Relaxed structures from a DFT study of the reaction Si2H6(g) → SiH3* + SiH3* (dissociative adsorption) at the two atoms of one dimer (bare Si and bare Si) on otherwise H-covered Si(001)-2×1, with one P atom just under the site

They can include metastable forms and reference structures, such as a clean host or a free molecule. Learned potentials proposed many of the starting structures, and made any amorphous part.

A slab (H52PSi113, net moment 1 μB), relaxed in r2SCAN+rVV10 with the first 64 atoms held:
166
Lattice="15.3748 0 0 0 15.3748 0 0 0 27.5" pbc="T T F"
H 1.922 0.789 6
H 5.766 0.789 6
H 9.609 0.789 6
H 13.453 0.789 6
H 1.922 3.055 6
H 5.766 3.055 6
H 9.609 3.055 6
H 13.453 3.055 6
H 1.922 4.633 6
H 5.766 4.633 6
H 9.609 4.633 6
H 13.453 4.633 6
H 1.922 6.899 6
H 5.766 6.899 6
H 9.609 6.899 6
H 13.453 6.899 6
H 1.922 8.476 6
H 5.766 8.476 6
H 9.609 8.476 6
H 13.453 8.476 6
H 1.922 10.742 6
H 5.766 10.742 6
H 9.609 10.742 6
H 13.453 10.742 6
H 1.922 12.32 6
H 5.766 12.32 6
H 9.609 12.32 6
H 13.453 12.32 6
H 1.922 14.586 6
H 5.766 14.586 6
H 9.609 14.586 6
H 13.453 14.586 6
Si 1.922 1.922 6.968
Si 5.766 1.922 6.968
Si 9.609 1.922 6.968
Si 13.453 1.922 6.968
Si 1.922 5.766 6.968
Si 5.766 5.766 6.968
Si 9.609 5.766 6.968
Si 13.453 5.766 6.968
Si 1.922 9.609 6.968
Si 5.766 9.609 6.968
Si 9.609 9.609 6.968
Si 13.453 9.609 6.968
Si 1.922 13.453 6.968
Si 5.766 13.453 6.968
Si 9.609 13.453 6.968
Si 13.453 13.453 6.968
Si 0 1.922 8.327
Si 3.844 1.922 8.327
Si 7.687 1.922 8.327
Si 11.531 1.922 8.327
Si 0 5.766 8.327
Si 3.844 5.766 8.327
Si 7.687 5.766 8.327
Si 11.531 5.766 8.327
Si 0 9.609 8.327
Si 3.844 9.609 8.327
Si 7.687 9.609 8.327
Si 11.531 9.609 8.327
Si 0 13.453 8.327
Si 3.844 13.453 8.327
Si 7.687 13.453 8.327
Si 11.531 13.453 8.327
Si 7.65 -0.001 9.68
Si 11.562 0 9.685
Si 15.336 0.001 9.686
Si 3.874 3.847 9.683
Si 7.654 3.841 9.671
Si 11.567 3.846 9.685
Si 15.342 3.846 9.687
Si 3.881 7.684 9.687
Si 7.66 7.689 9.679
Si 11.568 7.685 9.687
Si 15.346 7.686 9.688
Si 3.879 11.53 9.687
Si 7.655 11.533 9.682
Si 11.564 11.532 9.686
Si 15.338 11.531 9.687
Si 3.869 15.373 9.682
Si 9.601 3.834 10.947
Si 1.924 3.846 10.963
Si 1.929 7.688 10.964
Si 9.609 7.712 10.957
Si 1.921 11.529 10.957
Si 9.607 11.533 10.955
Si 1.916 15.373 10.959
Si 9.603 15.368 10.952
Si 13.448 0.002 11.134
Si 5.774 3.829 11.114
Si 13.453 3.85 11.134
Si 5.779 7.706 11.125
Si 13.456 7.693 11.131
Si 5.77 11.524 11.127
Si 13.45 11.527 11.135
Si 5.759 15.362 11.116
Si 9.624 5.771 12.242
Si 1.913 1.92 12.274
Si 9.6 1.915 12.26
Si 1.954 5.766 12.282
Si 1.925 9.611 12.279
Si 9.594 9.622 12.284
Si 1.917 13.45 12.275
Si 9.6 13.452 12.273
Si 5.746 1.908 12.509
Si 13.444 1.93 12.536
Si 5.804 5.76 12.499
Si 13.455 5.775 12.535
Si 5.795 9.614 12.545
Si 13.444 9.605 12.545
Si 5.765 13.447 12.526
Si 13.445 13.453 12.534
Si 7.772 1.927 13.735
P 7.841 5.83 13.678
Si 0.106 1.925 13.776
Si 3.728 1.916 13.763
Si 11.399 1.931 13.765
Si 0.128 5.769 13.776
Si 3.783 5.765 13.788
Si 11.408 5.801 13.779
Si 7.815 9.502 13.797
Si 0.112 9.606 13.777
Si 3.75 9.614 13.758
Si 11.405 9.606 13.777
Si 0.106 13.449 13.77
Si 3.733 13.45 13.763
Si 7.792 13.434 13.772
Si 11.409 13.454 13.768
Si 8.356 3.916 14.865
Si 10.613 7.695 14.901
Si 8.391 0.008 14.983
Si 10.799 0.006 14.984
Si 0.733 3.846 14.993
Si 3.144 3.838 14.99
Si 10.763 3.869 14.953
Si 0.758 7.688 14.986
Si 3.163 7.696 14.988
Si 0.723 11.53 14.993
Si 3.131 11.528 14.986
Si 8.386 11.481 14.981
Si 10.794 11.533 14.986
Si 0.716 15.373 14.988
Si 3.124 15.37 14.985
Si 8.209 7.599 15.234
H 13.374 5.927 16.094
H 13.377 9.387 16.066
H 7.737 4.099 16.208
H 0.184 -0.001 16.383
H 3.663 0.002 16.378
H 7.853 0.023 16.376
H 11.33 0.016 16.379
H 0.208 3.849 16.391
H 3.678 3.824 16.384
H 11.202 3.849 16.377
H 0.259 7.677 16.396
H 3.689 7.702 16.384
H 0.192 11.532 16.388
H 3.67 11.533 16.378
H 7.866 11.519 16.381
H 11.328 11.559 16.378
Si 13.032 6.497 17.426
Si 13.1 8.841 17.422
H 11.682 6.013 17.811
H 11.809 9.398 17.902
H 14.185 9.315 18.323
H 14.021 5.961 18.401

A slab (H52PSi113, net moment 1 μB), relaxed in r2SCAN+rVV10 with the first 64 atoms held:
166
Lattice="15.3748 0 0 0 15.3748 0 0 0 27.5" pbc="T T F"
H 1.922 0.789 6
H 5.766 0.789 6
H 9.609 0.789 6
H 13.453 0.789 6
H 1.922 3.055 6
H 5.766 3.055 6
H 9.609 3.055 6
H 13.453 3.055 6
H 1.922 4.633 6
H 5.766 4.633 6
H 9.609 4.633 6
H 13.453 4.633 6
H 1.922 6.899 6
H 5.766 6.899 6
H 9.609 6.899 6
H 13.453 6.899 6
H 1.922 8.476 6
H 5.766 8.476 6
H 9.609 8.476 6
H 13.453 8.476 6
H 1.922 10.742 6
H 5.766 10.742 6
H 9.609 10.742 6
H 13.453 10.742 6
H 1.922 12.32 6
H 5.766 12.32 6
H 9.609 12.32 6
H 13.453 12.32 6
H 1.922 14.586 6
H 5.766 14.586 6
H 9.609 14.586 6
H 13.453 14.586 6
Si 1.922 1.922 6.968
Si 5.766 1.922 6.968
Si 9.609 1.922 6.968
Si 13.453 1.922 6.968
Si 1.922 5.766 6.968
Si 5.766 5.766 6.968
Si 9.609 5.766 6.968
Si 13.453 5.766 6.968
Si 1.922 9.609 6.968
Si 5.766 9.609 6.968
Si 9.609 9.609 6.968
Si 13.453 9.609 6.968
Si 1.922 13.453 6.968
Si 5.766 13.453 6.968
Si 9.609 13.453 6.968
Si 13.453 13.453 6.968
Si 0 1.922 8.327
Si 3.844 1.922 8.327
Si 7.687 1.922 8.327
Si 11.531 1.922 8.327
Si 0 5.766 8.327
Si 3.844 5.766 8.327
Si 7.687 5.766 8.327
Si 11.531 5.766 8.327
Si 0 9.609 8.327
Si 3.844 9.609 8.327
Si 7.687 9.609 8.327
Si 11.531 9.609 8.327
Si 0 13.453 8.327
Si 3.844 13.453 8.327
Si 7.687 13.453 8.327
Si 11.531 13.453 8.327
Si 7.653 -0.001 9.682
Si 11.562 0 9.685
Si 15.335 0.001 9.686
Si 3.874 3.847 9.684
Si 7.653 3.841 9.673
Si 11.565 3.846 9.685
Si 15.342 3.846 9.687
Si 3.882 7.684 9.687
Si 7.66 7.689 9.68
Si 11.567 7.684 9.686
Si 15.346 7.686 9.687
Si 3.881 11.531 9.686
Si 7.655 11.533 9.684
Si 11.562 11.533 9.685
Si 15.339 11.531 9.686
Si 3.872 15.372 9.68
Si 9.6 3.835 10.949
Si 1.923 3.847 10.964
Si 1.928 7.686 10.963
Si 9.609 7.711 10.959
Si 1.923 11.532 10.953
Si 9.608 11.532 10.958
Si 1.918 15.371 10.955
Si 9.605 15.368 10.957
Si 13.446 0.003 11.133
Si 5.773 3.832 11.117
Si 13.451 3.849 11.132
Si 5.779 7.707 11.128
Si 13.455 7.691 11.129
Si 5.77 11.522 11.13
Si 13.448 11.531 11.129
Si 5.761 15.36 11.116
Si 9.625 5.772 12.245
Si 1.917 1.918 12.268
Si 9.603 1.917 12.265
Si 1.949 5.767 12.286
Si 1.93 9.613 12.27
Si 9.597 9.621 12.288
Si 1.918 13.451 12.273
Si 9.603 13.45 12.277
Si 5.748 1.907 12.508
Si 13.441 1.93 12.535
Si 5.8 5.764 12.504
Si 13.452 5.771 12.533
Si 13.44 9.608 12.533
Si 5.767 13.446 12.528
Si 13.444 13.453 12.533
Si 5.795 9.612 12.551
Si 7.772 1.927 13.736
P 7.84 5.834 13.679
Si 0.108 1.92 13.763
Si 3.73 1.914 13.76
Si 11.4 1.934 13.775
Si 0.12 5.767 13.78
Si 3.776 5.77 13.794
Si 11.41 5.804 13.782
Si 7.818 9.5 13.802
Si 0.11 9.612 13.752
Si 3.746 9.61 13.762
Si 11.41 9.601 13.778
Si 3.733 13.449 13.764
Si 7.794 13.432 13.776
Si 0.105 13.45 13.768
Si 11.411 13.452 13.775
Si 8.351 3.919 14.864
Si 10.63 7.695 14.915
Si 0.716 -0.002 14.985
Si 8.392 0.008 14.985
Si 10.8 0.006 14.988
Si 0.74 3.835 14.979
Si 3.147 3.836 14.988
Si 10.757 3.877 14.957
Si 0.729 7.7 14.978
Si 3.137 7.698 14.996
Si 0.719 11.526 14.983
Si 3.128 11.527 14.985
Si 8.391 11.479 14.985
Si 10.801 11.526 14.99
Si 3.124 15.37 14.984
Si 8.221 7.599 15.236
H 7.73 4.101 16.206
H 13.517 5.779 16.324
H 0.181 0.005 16.379
H 3.662 0.002 16.377
H 7.852 0.024 16.377
H 11.328 0.015 16.384
H 0.222 3.797 16.377
H 3.673 3.82 16.385
H 11.178 3.874 16.388
H 0.184 7.737 16.366
H 3.663 7.706 16.391
H 0.182 11.519 16.376
H 3.662 11.532 16.378
H 7.87 11.518 16.384
H 11.337 11.535 16.384
Si 13.569 5.413 17.766
H 13.419 3.939 17.879
H 1.377 5.73 17.917
H 12.419 6.057 18.451
Si 0.206 6.085 18.762
H 0.219 7.55 18.996
H 0.347 5.397 20.072

A slab (H52PSi113, net moment 1 μB), relaxed in r2SCAN+rVV10 with the first 64 atoms held:
166
Lattice="15.3748 0 0 0 15.3748 0 0 0 27.5" pbc="T T F"
H 1.922 0.789 6
H 5.766 0.789 6
H 9.609 0.789 6
H 13.453 0.789 6
H 1.922 3.055 6
H 5.766 3.055 6
H 9.609 3.055 6
H 13.453 3.055 6
H 1.922 4.633 6
H 5.766 4.633 6
H 9.609 4.633 6
H 13.453 4.633 6
H 1.922 6.899 6
H 5.766 6.899 6
H 9.609 6.899 6
H 13.453 6.899 6
H 1.922 8.476 6
H 5.766 8.476 6
H 9.609 8.476 6
H 13.453 8.476 6
H 1.922 10.742 6
H 5.766 10.742 6
H 9.609 10.742 6
H 13.453 10.742 6
H 1.922 12.32 6
H 5.766 12.32 6
H 9.609 12.32 6
H 13.453 12.32 6
H 1.922 14.586 6
H 5.766 14.586 6
H 9.609 14.586 6
H 13.453 14.586 6
Si 1.922 1.922 6.968
Si 5.766 1.922 6.968
Si 9.609 1.922 6.968
Si 13.453 1.922 6.968
Si 1.922 5.766 6.968
Si 5.766 5.766 6.968
Si 9.609 5.766 6.968
Si 13.453 5.766 6.968
Si 1.922 9.609 6.968
Si 5.766 9.609 6.968
Si 9.609 9.609 6.968
Si 13.453 9.609 6.968
Si 1.922 13.453 6.968
Si 5.766 13.453 6.968
Si 9.609 13.453 6.968
Si 13.453 13.453 6.968
Si 0 1.922 8.327
Si 3.844 1.922 8.327
Si 7.687 1.922 8.327
Si 11.531 1.922 8.327
Si 0 5.766 8.327
Si 3.844 5.766 8.327
Si 7.687 5.766 8.327
Si 11.531 5.766 8.327
Si 0 9.609 8.327
Si 3.844 9.609 8.327
Si 7.687 9.609 8.327
Si 11.531 9.609 8.327
Si 0 13.453 8.327
Si 3.844 13.453 8.327
Si 7.687 13.453 8.327
Si 11.531 13.453 8.327
Si 3.87 -0.001 9.681
Si 7.651 -0.001 9.681
Si 11.564 0.001 9.684
Si 15.336 0.001 9.686
Si 3.873 3.846 9.682
Si 7.653 3.841 9.672
Si 11.567 3.845 9.682
Si 15.343 3.845 9.685
Si 3.882 7.685 9.688
Si 7.66 7.69 9.681
Si 11.565 7.686 9.687
Si 15.346 7.687 9.687
Si 3.88 11.53 9.688
Si 7.655 11.532 9.686
Si 11.561 11.532 9.686
Si 15.339 11.531 9.687
Si 9.602 3.832 10.943
Si 1.925 3.845 10.962
Si 1.929 7.689 10.963
Si 9.607 7.715 10.962
Si 1.922 11.529 10.958
Si 9.607 11.528 10.96
Si 1.917 15.372 10.958
Si 9.606 15.37 10.952
Si 13.448 0.003 11.133
Si 5.772 3.83 11.115
Si 13.453 3.845 11.127
Si 5.779 7.709 11.13
Si 13.455 7.695 11.128
Si 5.769 11.52 11.133
Si 13.448 11.53 11.131
Si 5.758 15.363 11.116
Si 9.627 5.769 12.236
Si 1.915 1.92 12.273
Si 9.603 1.917 12.262
Si 1.955 5.767 12.28
Si 1.928 9.611 12.28
Si 9.593 9.621 12.3
Si 1.918 13.45 12.275
Si 9.606 13.453 12.27
Si 5.746 1.909 12.511
Si 13.444 1.929 12.536
Si 5.798 5.761 12.5
Si 13.456 5.77 12.522
Si 13.441 9.61 12.54
Si 5.763 13.448 12.525
Si 13.445 13.453 12.533
Si 5.793 9.612 12.559
Si 7.774 1.928 13.736
P 7.842 5.821 13.668
Si 0.106 1.924 13.773
Si 3.727 1.916 13.764
Si 11.401 1.932 13.771
Si 0.123 5.767 13.764
Si 3.776 5.769 13.795
Si 11.415 5.797 13.767
Si 7.813 9.507 13.819
Si 0.108 9.609 13.766
Si 3.744 9.61 13.772
Si 11.41 9.603 13.786
Si 3.732 13.448 13.766
Si 7.794 13.44 13.761
Si 0.105 13.45 13.768
Si 11.411 13.451 13.772
Si 8.361 3.916 14.866
Si 10.646 7.683 14.909
Si 8.392 0.007 14.981
Si 10.8 0.004 14.985
Si 0.729 3.847 14.987
Si 3.139 3.838 14.991
Si 10.769 3.875 14.955
Si 0.722 7.688 14.984
Si 3.13 7.695 14.995
Si 0.718 11.529 14.988
Si 3.126 11.529 14.992
Si 8.388 11.501 14.984
Si 10.798 11.532 14.996
Si 0.715 15.373 14.987
Si 3.123 15.37 14.986
Si 8.239 7.578 15.212
H 7.736 4.099 16.207
H 0.182 0 16.381
H 3.661 0.002 16.379
H 7.851 0.018 16.372
H 11.329 0.014 16.381
H 3.67 3.824 16.386
H 0.198 3.852 16.382
H 11.211 3.882 16.38
H 0.189 7.679 16.378
H 3.635 7.692 16.397
H 5.907 9.569 16.421
H 0.18 11.529 16.38
H 3.658 11.538 16.387
H 7.854 11.601 16.376
H 11.335 11.553 16.388
H 9.363 9.535 17.114
H 5.789 7.59 17.813
Si 6.233 9.004 17.759
Si 8.514 9.16 18.278
H 9.006 7.866 18.814
H 5.436 9.773 18.759
H 8.729 10.209 19.315

A slab (H52PSi113, net moment 1 μB), relaxed in r2SCAN+rVV10 with the first 64 atoms held:
166
Lattice="15.3748 0 0 0 15.3748 0 0 0 27.5" pbc="T T F"
H 1.922 0.789 6
H 5.766 0.789 6
H 9.609 0.789 6
H 13.453 0.789 6
H 1.922 3.055 6
H 5.766 3.055 6
H 9.609 3.055 6
H 13.453 3.055 6
H 1.922 4.633 6
H 5.766 4.633 6
H 9.609 4.633 6
H 13.453 4.633 6
H 1.922 6.899 6
H 5.766 6.899 6
H 9.609 6.899 6
H 13.453 6.899 6
H 1.922 8.476 6
H 5.766 8.476 6
H 9.609 8.476 6
H 13.453 8.476 6
H 1.922 10.742 6
H 5.766 10.742 6
H 9.609 10.742 6
H 13.453 10.742 6
H 1.922 12.32 6
H 5.766 12.32 6
H 9.609 12.32 6
H 13.453 12.32 6
H 1.922 14.586 6
H 5.766 14.586 6
H 9.609 14.586 6
H 13.453 14.586 6
Si 1.922 1.922 6.968
Si 5.766 1.922 6.968
Si 9.609 1.922 6.968
Si 13.453 1.922 6.968
Si 1.922 5.766 6.968
Si 5.766 5.766 6.968
Si 9.609 5.766 6.968
Si 13.453 5.766 6.968
Si 1.922 9.609 6.968
Si 5.766 9.609 6.968
Si 9.609 9.609 6.968
Si 13.453 9.609 6.968
Si 1.922 13.453 6.968
Si 5.766 13.453 6.968
Si 9.609 13.453 6.968
Si 13.453 13.453 6.968
Si 0 1.922 8.327
Si 3.844 1.922 8.327
Si 7.687 1.922 8.327
Si 11.531 1.922 8.327
Si 0 5.766 8.327
Si 3.844 5.766 8.327
Si 7.687 5.766 8.327
Si 11.531 5.766 8.327
Si 0 9.609 8.327
Si 3.844 9.609 8.327
Si 7.687 9.609 8.327
Si 11.531 9.609 8.327
Si 0 13.453 8.327
Si 3.844 13.453 8.327
Si 7.687 13.453 8.327
Si 11.531 13.453 8.327
Si 11.562 -0.001 9.685
Si 15.337 0 9.685
Si 3.876 3.846 9.683
Si 7.658 3.842 9.673
Si 11.567 3.846 9.684
Si 15.346 3.845 9.686
Si 3.876 7.684 9.684
Si 7.659 7.689 9.673
Si 11.566 7.684 9.684
Si 15.346 7.686 9.684
Si 3.873 11.533 9.681
Si 7.653 11.533 9.681
Si 11.563 11.533 9.683
Si 15.337 11.531 9.685
Si 3.872 15.373 9.682
Si 7.655 15.373 9.682
Si 1.918 -0.001 10.956
Si 1.928 3.843 10.961
Si 9.603 3.82 10.95
Si 1.927 7.689 10.961
Si 9.603 7.709 10.952
Si 1.919 11.532 10.955
Si 9.607 11.547 10.951
Si 9.607 15.361 10.956
Si 5.779 3.827 11.113
Si 13.455 3.842 11.124
Si 5.779 7.702 11.114
Si 13.456 7.69 11.122
Si 5.763 11.542 11.115
Si 13.449 11.532 11.129
Si 5.762 15.363 11.116
Si 13.449 15.373 11.128
Si 9.647 5.762 12.216
Si 9.606 9.63 12.246
Si 1.919 1.919 12.271
Si 9.607 1.906 12.253
Si 1.957 5.766 12.276
Si 1.918 9.613 12.271
Si 1.918 13.453 12.271
Si 9.604 13.452 12.274
Si 5.756 1.908 12.509
Si 13.448 1.924 12.529
Si 5.783 5.764 12.479
Si 13.468 5.768 12.513
Si 5.757 9.622 12.509
Si 13.445 9.606 12.529
Si 5.767 13.452 12.525
Si 13.444 13.453 12.531
P 7.846 5.759 13.638
Si 7.788 1.905 13.727
Si 7.793 9.62 13.722
Si 11.397 9.615 13.749
Si 0.109 1.923 13.768
Si 3.734 1.915 13.759
Si 11.404 1.915 13.755
Si 0.13 5.766 13.765
Si 3.777 5.767 13.793
Si 11.426 5.767 13.754
Si 0.106 9.609 13.768
Si 3.734 9.618 13.758
Si 7.794 13.449 13.767
Si 0.104 13.453 13.765
Si 3.734 13.453 13.761
Si 11.411 13.451 13.769
Si 8.398 3.857 14.848
Si 10.788 3.845 14.939
Si 8.384 7.668 14.868
Si 10.779 7.69 14.948
Si 0.718 -0.001 14.984
Si 8.401 0.006 14.972
Si 10.801 0.001 14.976
Si 0.733 3.844 14.983
Si 3.144 3.835 14.987
Si 0.733 7.689 14.981
Si 3.14 7.699 14.984
Si 0.717 11.532 14.984
Si 3.125 11.534 14.983
Si 8.4 11.516 14.974
Si 10.8 11.526 14.975
Si 3.126 15.372 14.982
H 7.754 4.083 16.175
H 0.186 0.001 16.379
H 3.664 0.002 16.375
H 7.851 0.022 16.36
H 11.341 0.015 16.368
H 3.677 3.825 16.382
H 0.205 3.851 16.38
H 11.255 3.862 16.357
H 0.219 7.68 16.382
H 3.658 7.717 16.384
H 0.185 11.529 16.38
H 3.664 11.528 16.375
H 7.848 11.502 16.361
H 11.344 11.515 16.366
H 6.063 6.561 16.702
Si 7.311 7.34 16.926
Si 11.549 7.679 17.154
H 13.029 7.83 17.153
H 6.963 8.655 17.523
H 11.199 6.405 17.833
H 8.173 6.591 17.876
H 10.953 8.806 17.918

A slab (H52PSi113, net moment 1 μB), relaxed in r2SCAN+rVV10 with the first 64 atoms held:
166
Lattice="15.3748 0 0 0 15.3748 0 0 0 27.5" pbc="T T F"
H 1.922 0.789 6
H 5.766 0.789 6
H 9.609 0.789 6
H 13.453 0.789 6
H 1.922 3.055 6
H 5.766 3.055 6
H 9.609 3.055 6
H 13.453 3.055 6
H 1.922 4.633 6
H 5.766 4.633 6
H 9.609 4.633 6
H 13.453 4.633 6
H 1.922 6.899 6
H 5.766 6.899 6
H 9.609 6.899 6
H 13.453 6.899 6
H 1.922 8.476 6
H 5.766 8.476 6
H 9.609 8.476 6
H 13.453 8.476 6
H 1.922 10.742 6
H 5.766 10.742 6
H 9.609 10.742 6
H 13.453 10.742 6
H 1.922 12.32 6
H 5.766 12.32 6
H 9.609 12.32 6
H 13.453 12.32 6
H 1.922 14.586 6
H 5.766 14.586 6
H 9.609 14.586 6
H 13.453 14.586 6
Si 1.922 1.922 6.968
Si 5.766 1.922 6.968
Si 9.609 1.922 6.968
Si 13.453 1.922 6.968
Si 1.922 5.766 6.968
Si 5.766 5.766 6.968
Si 9.609 5.766 6.968
Si 13.453 5.766 6.968
Si 1.922 9.609 6.968
Si 5.766 9.609 6.968
Si 9.609 9.609 6.968
Si 13.453 9.609 6.968
Si 1.922 13.453 6.968
Si 5.766 13.453 6.968
Si 9.609 13.453 6.968
Si 13.453 13.453 6.968
Si 0 1.922 8.327
Si 3.844 1.922 8.327
Si 7.687 1.922 8.327
Si 11.531 1.922 8.327
Si 0 5.766 8.327
Si 3.844 5.766 8.327
Si 7.687 5.766 8.327
Si 11.531 5.766 8.327
Si 0 9.609 8.327
Si 3.844 9.609 8.327
Si 7.687 9.609 8.327
Si 11.531 9.609 8.327
Si 0 13.453 8.327
Si 3.844 13.453 8.327
Si 7.687 13.453 8.327
Si 11.531 13.453 8.327
Si 7.65 -0.001 9.68
Si 11.562 0 9.685
Si 15.336 0.001 9.686
Si 3.873 3.846 9.683
Si 7.654 3.841 9.671
Si 11.567 3.846 9.685
Si 15.342 3.846 9.687
Si 3.881 7.684 9.687
Si 7.66 7.689 9.679
Si 11.568 7.685 9.687
Si 15.346 7.686 9.688
Si 3.879 11.53 9.687
Si 7.655 11.533 9.682
Si 11.564 11.532 9.686
Si 15.338 11.531 9.687
Si 3.869 15.373 9.682
Si 9.6 3.834 10.947
Si 1.924 3.845 10.963
Si 1.929 7.688 10.964
Si 9.609 7.712 10.957
Si 1.921 11.529 10.957
Si 9.607 11.532 10.955
Si 1.916 15.373 10.959
Si 9.603 15.367 10.953
Si 13.448 0.002 11.134
Si 5.774 3.829 11.114
Si 13.452 3.85 11.134
Si 5.779 7.706 11.125
Si 13.456 7.693 11.132
Si 5.77 11.524 11.127
Si 13.45 11.527 11.135
Si 5.759 15.362 11.116
Si 9.624 5.771 12.242
Si 1.913 1.92 12.274
Si 9.599 1.915 12.26
Si 1.955 5.766 12.282
Si 1.925 9.61 12.279
Si 9.594 9.622 12.284
Si 1.917 13.45 12.275
Si 9.601 13.451 12.273
Si 5.746 1.908 12.509
Si 13.444 1.93 12.536
Si 5.805 5.76 12.498
Si 13.454 5.775 12.535
Si 5.795 9.614 12.544
Si 13.444 9.605 12.546
Si 5.765 13.447 12.526
Si 13.445 13.452 12.534
Si 7.771 1.927 13.735
P 7.84 5.829 13.676
Si 0.106 1.925 13.776
Si 3.727 1.916 13.763
Si 11.399 1.931 13.765
Si 0.128 5.769 13.776
Si 3.784 5.764 13.788
Si 11.408 5.801 13.78
Si 7.815 9.502 13.796
Si 0.113 9.606 13.778
Si 3.751 9.614 13.758
Si 11.405 9.606 13.777
Si 0.106 13.449 13.771
Si 3.733 13.45 13.764
Si 7.791 13.434 13.772
Si 11.409 13.453 13.769
Si 8.356 3.916 14.865
Si 10.61 7.695 14.9
Si 8.391 0.008 14.984
Si 10.799 0.006 14.984
Si 0.733 3.846 14.993
Si 3.144 3.838 14.99
Si 10.763 3.869 14.953
Si 0.759 7.687 14.985
Si 3.164 7.696 14.987
Si 0.723 11.529 14.993
Si 3.132 11.528 14.986
Si 8.386 11.481 14.981
Si 10.794 11.532 14.987
Si 0.716 15.373 14.988
Si 3.124 15.37 14.986
Si 8.207 7.598 15.232
H 13.379 5.92 16.109
H 13.378 9.382 16.066
H 7.736 4.099 16.208
H 0.184 -0.001 16.383
H 3.663 0.002 16.378
H 7.853 0.024 16.376
H 11.33 0.017 16.379
H 0.207 3.85 16.39
H 3.678 3.824 16.384
H 11.202 3.847 16.377
H 0.262 7.673 16.396
H 3.689 7.702 16.384
H 0.192 11.532 16.388
H 3.671 11.533 16.378
H 7.865 11.519 16.381
H 11.327 11.555 16.38
Si 13.027 6.496 17.436
Si 13.132 8.84 17.43
H 11.664 6.033 17.8
H 11.866 9.419 17.947
H 14.251 9.294 18.299
H 13.993 5.946 18.426

A slab (H52PSi113, net moment 1 μB), relaxed in r2SCAN+rVV10 with the first 64 atoms held:
166
Lattice="15.3748 0 0 0 15.3748 0 0 0 27.5" pbc="T T F"
H 1.922 0.789 6
H 5.766 0.789 6
H 9.609 0.789 6
H 13.453 0.789 6
H 1.922 3.055 6
H 5.766 3.055 6
H 9.609 3.055 6
H 13.453 3.055 6
H 1.922 4.633 6
H 5.766 4.633 6
H 9.609 4.633 6
H 13.453 4.633 6
H 1.922 6.899 6
H 5.766 6.899 6
H 9.609 6.899 6
H 13.453 6.899 6
H 1.922 8.476 6
H 5.766 8.476 6
H 9.609 8.476 6
H 13.453 8.476 6
H 1.922 10.742 6
H 5.766 10.742 6
H 9.609 10.742 6
H 13.453 10.742 6
H 1.922 12.32 6
H 5.766 12.32 6
H 9.609 12.32 6
H 13.453 12.32 6
H 1.922 14.586 6
H 5.766 14.586 6
H 9.609 14.586 6
H 13.453 14.586 6
Si 1.922 1.922 6.968
Si 5.766 1.922 6.968
Si 9.609 1.922 6.968
Si 13.453 1.922 6.968
Si 1.922 5.766 6.968
Si 5.766 5.766 6.968
Si 9.609 5.766 6.968
Si 13.453 5.766 6.968
Si 1.922 9.609 6.968
Si 5.766 9.609 6.968
Si 9.609 9.609 6.968
Si 13.453 9.609 6.968
Si 1.922 13.453 6.968
Si 5.766 13.453 6.968
Si 9.609 13.453 6.968
Si 13.453 13.453 6.968
Si 0 1.922 8.327
Si 3.844 1.922 8.327
Si 7.687 1.922 8.327
Si 11.531 1.922 8.327
Si 0 5.766 8.327
Si 3.844 5.766 8.327
Si 7.687 5.766 8.327
Si 11.531 5.766 8.327
Si 0 9.609 8.327
Si 3.844 9.609 8.327
Si 7.687 9.609 8.327
Si 11.531 9.609 8.327
Si 0 13.453 8.327
Si 3.844 13.453 8.327
Si 7.687 13.453 8.327
Si 11.531 13.453 8.327
Si 7.651 -0.001 9.681
Si 11.562 0 9.685
Si 15.336 0 9.686
Si 3.873 3.846 9.683
Si 7.654 3.841 9.672
Si 11.567 3.846 9.686
Si 15.341 3.846 9.688
Si 3.881 7.684 9.687
Si 7.66 7.689 9.679
Si 11.568 7.684 9.687
Si 15.346 7.686 9.688
Si 3.878 11.531 9.686
Si 7.656 11.534 9.682
Si 11.564 11.532 9.686
Si 15.338 11.531 9.687
Si 3.87 15.373 9.682
Si 9.6 3.834 10.947
Si 1.923 3.846 10.964
Si 1.929 7.688 10.964
Si 9.609 7.71 10.958
Si 1.921 11.53 10.957
Si 9.609 11.534 10.955
Si 1.916 15.373 10.959
Si 9.604 15.366 10.955
Si 13.448 0.002 11.134
Si 5.773 3.828 11.113
Si 13.452 3.851 11.135
Si 5.779 7.705 11.125
Si 13.456 7.692 11.13
Si 5.769 11.526 11.125
Si 13.45 11.528 11.134
Si 5.76 15.362 11.117
Si 9.624 5.769 12.245
Si 1.914 1.921 12.274
Si 9.6 1.915 12.261
Si 1.952 5.767 12.283
Si 1.926 9.611 12.277
Si 9.596 9.622 12.282
Si 9.603 13.45 12.277
Si 1.918 13.451 12.274
Si 5.747 1.909 12.51
Si 13.445 1.929 12.535
Si 5.802 5.758 12.497
Si 13.454 5.776 12.538
Si 5.793 9.617 12.54
Si 13.445 9.604 12.542
Si 5.766 13.447 12.527
Si 13.445 13.453 12.535
Si 7.773 1.929 13.738
P 7.837 5.827 13.678
Si 0.107 1.926 13.776
Si 3.728 1.917 13.763
Si 11.401 1.93 13.763
Si 0.127 5.772 13.78
Si 3.782 5.765 13.788
Si 11.407 5.803 13.784
Si 7.812 9.505 13.789
Si 0.113 9.606 13.773
Si 3.751 9.614 13.757
Si 11.407 9.601 13.777
Si 3.733 13.45 13.764
Si 7.793 13.433 13.775
Si 0.106 13.451 13.77
Si 11.411 13.45 13.776
Si 8.359 3.917 14.871
Si 10.595 7.698 14.893
Si 0.716 -0.001 14.988
Si 8.392 0.008 14.985
Si 10.8 0.006 14.985
Si 0.733 3.847 14.994
Si 3.143 3.839 14.99
Si 10.768 3.867 14.953
Si 0.757 7.692 14.989
Si 3.163 7.698 14.986
Si 0.722 11.53 14.989
Si 3.131 11.528 14.985
Si 8.387 11.478 14.982
Si 10.797 11.525 14.991
Si 3.125 15.37 14.985
Si 8.19 7.604 15.226
H 7.739 4.099 16.214
H 13.344 5.893 16.278
H 0.184 -0.001 16.383
H 3.663 0.002 16.378
H 7.855 0.023 16.377
H 11.331 0.02 16.38
H 0.209 3.847 16.392
H 3.678 3.825 16.384
H 11.222 3.836 16.375
H 0.261 7.694 16.396
H 3.692 7.703 16.381
H 0.189 11.53 16.384
H 3.669 11.532 16.378
H 7.865 11.513 16.381
H 11.333 11.53 16.385
H 13.023 8.17 17.016
H 9.902 5.923 17.497
Si 13.027 6.75 17.454
H 14.124 6.575 18.446
Si 11.009 6.127 18.465
H 11.217 4.861 19.215
H 10.606 7.185 19.428
